Relaxed structures: LuTaN2

Superlattices of LuTaN2 and YTaN2 were built with (0001) interfaces. Each has n planes of Lu and then n of Y, and n was varied. Indices refer to the conventional cell of the ordered crystal (P63/mmc). Each stands free: its atoms and lattice relaxed, so the two kinds of layer share one in-plane lattice. The two pure crystals are given unstrained, in the same structure.

YLuTa2N4 (P-3m1), 1 + 1 superlattice, relaxed in PBEsol (VASP):
{"group": "P-3m1", "cell": {"a": 3.135, "c": 10.906}, "sites": [["Lu", "1b", 0, 0, 0.5], ["N", "2d", "1/3", "2/3", 0.1355], ["N", "2d", "1/3", "2/3", 0.3716], ["Ta", "2d", "1/3", "2/3", 0.7477], ["Y", "1a", 0, 0, 0]]}

YLuTa2N4 (P-6m2), 2 + 2 superlattice, relaxed in PBEsol (VASP):
{"group": "P-6m2", "cell": {"a": 3.136, "c": 21.815}, "sites": [["Lu", "2g", 0, 0, 0.3763], ["N", "2h", "1/3", "2/3", 0.0587], ["N", "2h", "1/3", "2/3", 0.4406], ["N", "2i", "2/3", "1/3", 0.1941], ["N", "2i", "2/3", "1/3", 0.3122], ["Ta", "1e", "2/3", "1/3", 0], ["Ta", "1f", "2/3", "1/3", 0.5], ["Ta", "2h", "1/3", "2/3", 0.2525], ["Y", "2g", 0, 0, 0.1263]]}

YLuTa2N4 (P-3m1), 3 + 3 superlattice, relaxed in r2SCAN (VASP):
{"group": "P-3m1", "cell": {"a": 3.156, "c": 32.979}, "sites": [["Lu", "1b", 0, 0, 0.5], ["Lu", "2c", 0, 0, 0.3351], ["N", "2d", "1/3", "2/3", 0.2134], ["N", "2d", "1/3", "2/3", 0.2926], ["N", "2d", "1/3", "2/3", 0.5426], ["N", "2d", "1/3", "2/3", 0.6222], ["N", "2d", "1/3", "2/3", 0.8764], ["N", "2d", "1/3", "2/3", 0.9551], ["Ta", "2d", "1/3", "2/3", 0.0842], ["Ta", "2d", "1/3", "2/3", 0.4176], ["Ta", "2d", "1/3", "2/3", 0.7474], ["Y", "1a", 0, 0, 0], ["Y", "2c", 0, 0, 0.1684]]}

YLuTa2N4 (P-3m1), 3 + 3 superlattice, relaxed in PBEsol (VASP):
{"group": "P-3m1", "cell": {"a": 3.136, "c": 32.721}, "sites": [["Lu", "1b", 0, 0, 0.5], ["Lu", "2c", 0, 0, 0.3351], ["N", "2d", "1/3", "2/3", 0.2137], ["N", "2d", "1/3", "2/3", 0.2924], ["N", "2d", "1/3", "2/3", 0.5428], ["N", "2d", "1/3", "2/3", 0.622], ["N", "2d", "1/3", "2/3", 0.8766], ["N", "2d", "1/3", "2/3", 0.9549], ["Ta", "2d", "1/3", "2/3", 0.0842], ["Ta", "2d", "1/3", "2/3", 0.4176], ["Ta", "2d", "1/3", "2/3", 0.7474], ["Y", "1a", 0, 0, 0], ["Y", "2c", 0, 0, 0.1684]]}
